Relaxed structures: Pnma Sr2Ge(100) on R-3c ScBO3(10-11)

2 cells of Sr2Ge(100) on 4 of ScBO3(10-11), with [001] along [1-210]; the film is strained by +2.5% and −0.4% in the plane and −0.5% along its normal. The learned potential PET-MAD placed the film on the substrate, for up to three pairs of terminations. DFT then relaxed up to 6 Å on each side of the interface, with the rest of the substrate held and the rest of the film rigid, and the same atoms of each slab alone.

The interface (40 B, 24 Ge, 120 O, 40 Sc and 48 Sr atoms), relaxed in r2SCAN+rVV10:
272
Lattice="9.5285 0 0 0 10.5346 0 0 0 60.48" pbc="T T F"
O 4.233 5.876 7.896
O 8.997 5.876 7.896
O 1.513 3.309 8.315
O 6.277 3.309 8.315
Sc 2.425 5.129 8.315
Sc 7.189 5.129 8.315
O 3.589 2.131 8.642
O 8.353 2.131 8.642
O 1.433 6.833 8.819
O 6.197 6.833 8.819
B 0.049 6.615 8.884
B 4.813 6.615 8.884
B 2.309 2.34 8.957
B 7.074 2.34 8.957
O 0.797 9.499 9.827
O 5.561 9.499 9.827
Sc 0.041 2.993 9.91
Sc 4.805 2.993 9.91
O 3.239 4.448 9.999
O 8.003 4.448 9.999
O 4.107 7.061 9.991
O 8.871 7.061 9.991
O 1.704 1.785 10.083
O 6.468 1.785 10.083
Sc 2.354 8.349 10.077
Sc 7.118 8.349 10.077
O 3.444 9.941 10.849
O 8.209 9.941 10.849
O 1.065 4.731 10.885
O 5.829 4.731 10.885
B 0.068 9.894 10.886
B 4.832 9.894 10.886
B 2.421 4.713 11.06
B 7.186 4.713 11.06
O 4.071 2.249 11.763
O 8.835 2.249 11.763
O 1.694 7.486 11.792
O 6.458 7.486 11.792
Sc 2.388 0.946 11.874
Sc 7.152 0.946 11.874
Sc 4.756 6.229 11.917
Sc 9.521 6.229 11.917
O 0.696 10.229 12.092
O 5.46 10.229 12.092
O 3.049 5.048 12.222
O 7.813 5.048 12.222
B 0 2.549 12.919
B 4.764 2.549 12.919
O 1.379 2.561 12.903
O 6.143 2.561 12.903
B 2.389 7.81 12.946
O 3.761 7.825 12.903
B 7.153 7.81 12.946
O 8.525 7.825 12.903
O 3.072 0.137 13.764
O 7.836 0.137 13.764
O 0.69 5.405 13.764
O 5.454 5.405 13.764
Sc 2.382 4.13 13.922
Sc 7.146 4.13 13.922
Sc 0 9.398 13.922
Sc 4.764 9.398 13.922
O 4.075 2.856 14.079
O 8.839 2.856 14.079
O 1.692 8.123 14.079
O 6.457 8.123 14.079
O 1.003 0.449 14.917
B 2.382 0.449 14.917
O 5.767 0.449 14.917
B 7.146 0.449 14.917
B 0 5.716 14.917
O 3.385 5.716 14.917
B 4.764 5.716 14.917
O 8.149 5.716 14.917
O 1.692 3.31 15.756
O 6.457 3.31 15.756
O 4.075 8.577 15.756
O 8.839 8.577 15.756
Sc 0 2.035 15.913
Sc 4.764 2.035 15.913
Sc 2.382 7.303 15.913
Sc 7.146 7.303 15.913
O 3.072 0.761 16.07
O 7.836 0.761 16.07
O 0.69 6.028 16.07
O 5.454 6.028 16.07
B 2.382 3.622 16.909
O 3.761 3.622 16.909
B 7.146 3.622 16.909
O 8.526 3.622 16.909
B 0 8.889 16.909
O 1.379 8.889 16.909
B 4.764 8.889 16.909
O 6.144 8.889 16.909
O 0.69 1.215 17.747
O 5.454 1.215 17.747
O 3.072 6.482 17.747
O 7.836 6.482 17.747
Sc 0 5.208 17.904
Sc 4.764 5.208 17.904
Sc 2.382 10.475 17.904
Sc 7.146 10.475 17.904
O 1.692 3.933 18.062
O 6.457 3.933 18.062
O 4.075 9.201 18.062
O 8.839 9.201 18.062
B 0 1.526 18.9
O 3.385 1.526 18.9
B 4.764 1.526 18.9
O 8.149 1.526 18.9
O 1.003 6.794 18.9
B 2.382 6.794 18.9
O 5.767 6.794 18.9
B 7.146 6.794 18.9
O 4.075 4.387 19.738
O 8.839 4.387 19.738
O 1.692 9.654 19.738
O 6.457 9.654 19.738
Sc 2.382 3.113 19.896
Sc 7.146 3.113 19.896
Sc 0 8.38 19.896
Sc 4.764 8.38 19.896
O 0.69 1.838 20.053
O 5.454 1.838 20.053
O 3.072 7.106 20.053
O 7.836 7.106 20.053
B 0 4.699 20.891
O 1.379 4.699 20.891
B 4.764 4.699 20.891
O 6.144 4.699 20.891
B 2.382 9.966 20.891
O 3.761 9.966 20.891
B 7.146 9.966 20.891
O 8.526 9.966 20.891
O 3.072 2.292 21.73
O 7.836 2.292 21.73
O 0.69 7.559 21.73
O 5.454 7.559 21.73
Sc 0 1.018 21.887
Sc 4.764 1.018 21.887
Sc 2.382 6.285 21.887
Sc 7.146 6.285 21.887
O 4.075 5.011 22.044
O 8.839 5.011 22.044
O 1.692 10.278 22.044
O 6.457 10.278 22.044
O 1.002 2.58 22.882
B 2.375 2.6 22.867
O 5.765 2.585 22.888
B 7.139 2.604 22.863
O 3.389 7.866 22.888
B 4.764 7.876 22.881
O 8.147 7.876 22.889
B 9.523 7.88 22.879
O 4.072 0.214 23.739
O 8.839 0.196 23.729
O 1.724 5.415 23.664
O 6.466 5.418 23.661
Sc 0.026 4.182 23.86
Sc 4.781 4.18 23.854
Sc 2.379 9.494 23.906
Sc 7.151 9.485 23.946
O 3.058 2.928 24.022
O 7.823 2.938 24.014
O 0.692 8.186 24.034
O 5.469 8.174 24.035
B 7.147 5.693 24.832
B 4.705 0.538 24.947
B 9.463 0.533 24.938
B 2.36 5.691 24.854
O 3.739 5.667 24.943
O 8.526 5.705 24.856
O 1.323 0.475 24.981
O 6.094 0.484 24.981
O 3.124 8.611 25.619
O 0.634 3.337 25.701
O 5.371 3.378 25.73
O 7.837 8.569 25.713
Sc 2.401 2.08 25.764
Sc 7.176 2.113 25.756
Sc 4.813 7.299 25.815
Sc 9.522 7.323 25.81
O 1.601 5.976 25.946
O 6.43 5.96 25.95
O 3.986 0.928 26.023
O 8.725 0.931 25.995
B 2.522 8.097 26.736
B 9.479 3.779 26.813
B 4.674 3.893 26.791
O 8.086 3.681 26.88
B 7.292 8.003 26.857
O 3.319 3.587 27.021
O 1.24 8.323 27.112
O 5.998 8.221 27.211
O 8.179 7.132 27.529
O 3.378 7.24 27.45
O 5.244 4.6 27.814
O 0.587 4.318 27.889
Sc 2.4 5.38 27.897
Sc 7.179 5.207 27.966
Sr 4.568 8.607 29.16
Sr 4.267 2.761 29.335
Sr 0.229 8.484 29.345
Sr 0.441 2.978 29.937
Ge 2.422 5.642 30.585
Ge 2.52 0.391 30.689
Ge 7.04 3.271 30.721
Ge 7.146 8.303 31.085
Sr 5.476 5.757 31.615
Sr 5.714 0.463 31.682
Sr 9.269 5.901 32.453
Sr 9.422 0.18 32.62
Sr 3.099 8.345 32.858
Sr 3.091 3.063 32.992
Sr 7.052 3.104 34.005
Sr 6.965 8.32 34.203
Ge 5.3 0.435 34.822
Ge 5.3 5.702 34.822
Ge 0.534 3.068 34.872
Ge 0.534 8.335 34.872
Sr 2.23 0.43 35.63
Sr 2.23 5.698 35.63
Sr 7.918 0.441 36.722
Sr 7.918 5.708 36.722
Sr 4.554 3.061 37.01
Sr 4.554 8.328 37.01
Sr 0.714 3.074 38.098
Sr 0.714 8.341 38.098
Ge 2.404 0.433 38.852
Ge 7.169 3.071 38.91
Ge 2.404 5.7 38.852
Ge 7.169 8.338 38.91
Sr 5.476 0.441 39.664
Sr 5.476 5.709 39.664
Sr 9.316 0.429 40.752
Sr 9.316 5.697 40.752
Sr 3.154 3.073 41.041
Sr 3.154 8.34 41.041
Sr 6.991 3.064 42.133
Sr 6.991 8.331 42.133
Ge 5.3 0.435 42.889
Ge 0.534 3.068 42.939
Ge 5.3 5.702 42.889
Ge 0.534 8.335 42.939
Sr 2.23 0.43 43.697
Sr 2.23 5.698 43.697
Sr 7.918 0.441 44.789
Sr 7.918 5.708 44.789
Sr 4.554 3.061 45.077
Sr 4.554 8.328 45.077
Sr 0.714 3.074 46.165
Sr 0.714 8.341 46.165
Ge 2.404 0.433 46.919
Ge 2.404 5.7 46.919
Ge 7.169 3.071 46.977
Ge 7.169 8.338 46.977
Sr 5.477 0.433 47.661
Sr 5.477 5.701 47.661
Sr 9.312 0.437 48.834
Sr 9.312 5.704 48.834
Sr 3.143 3.067 49.176
Sr 3.143 8.334 49.176
Sr 6.831 3.071 50.172
Sr 6.831 8.338 50.172
Ge 5.34 0.438 50.806
Ge 5.34 5.705 50.806
Ge 0.444 3.073 51.278
Ge 0.444 8.34 51.278
Sr 2.531 0.437 51.972
Sr 2.531 5.704 51.972
Sr 8.1 0.433 52.515
Sr 8.1 5.7 52.515

The strained slab of Pnma Sr2Ge(100) alone (24 Ge and 48 Sr atoms), relaxed in r2SCAN+rVV10:
72
Lattice="9.5285 0 0 0 10.5346 0 0 0 38.4" pbc="T T F"
Sr 4.354 3.013 7.573
Sr 4.356 8.278 7.572
Sr 0.412 3.015 8.078
Sr 0.413 8.281 8.075
Ge 2.507 0.38 8.831
Ge 2.506 5.648 8.83
Ge 7.117 3.014 9.288
Ge 7.119 8.28 9.289
Sr 5.641 0.379 9.897
Sr 5.64 5.647 9.899
Sr 9.35 0.376 10.874
Sr 9.352 5.647 10.874
Sr 3.171 3.008 11.261
Sr 3.17 8.279 11.26
Sr 7.018 3.014 12.416
Sr 7.016 8.281 12.417
Ge 5.313 0.379 13.123
Ge 5.313 5.646 13.123
Ge 0.547 3.012 13.174
Ge 0.547 8.279 13.174
Sr 2.243 0.374 13.931
Sr 2.243 5.642 13.931
Sr 7.931 0.385 15.023
Sr 7.931 5.652 15.023
Sr 4.567 3.005 15.312
Sr 4.567 8.273 15.312
Sr 0.727 3.018 16.399
Sr 0.727 8.285 16.399
Ge 2.417 0.377 17.153
Ge 7.182 3.015 17.211
Ge 2.417 5.644 17.153
Ge 7.182 8.282 17.211
Sr 5.489 0.386 17.965
Sr 5.489 5.653 17.965
Sr 9.329 0.373 19.053
Sr 9.329 5.641 19.053
Sr 3.167 3.017 19.342
Sr 3.167 8.284 19.342
Sr 7.004 3.008 20.434
Sr 7.004 8.275 20.434
Ge 5.313 0.379 21.19
Ge 0.547 3.012 21.241
Ge 5.313 5.646 21.19
Ge 0.547 8.279 21.241
Sr 2.243 0.374 21.998
Sr 2.243 5.642 21.998
Sr 7.931 0.385 23.09
Sr 7.931 5.652 23.09
Sr 4.567 3.005 23.379
Sr 4.567 8.273 23.379
Sr 0.727 3.018 24.466
Sr 0.727 8.285 24.466
Ge 2.417 0.377 25.221
Ge 2.417 5.644 25.221
Ge 7.182 3.015 25.278
Ge 7.182 8.282 25.278
Sr 5.49 0.378 25.963
Sr 5.49 5.645 25.963
Sr 9.325 0.381 27.135
Sr 9.325 5.649 27.135
Sr 3.156 3.011 27.477
Sr 3.156 8.278 27.477
Sr 6.844 3.015 28.473
Sr 6.844 8.283 28.473
Ge 5.353 0.382 29.108
Ge 5.353 5.649 29.108
Ge 0.457 3.017 29.579
Ge 0.457 8.284 29.579
Sr 2.544 0.381 30.274
Sr 2.544 5.648 30.274
Sr 8.113 0.377 30.816
Sr 8.113 5.645 30.816
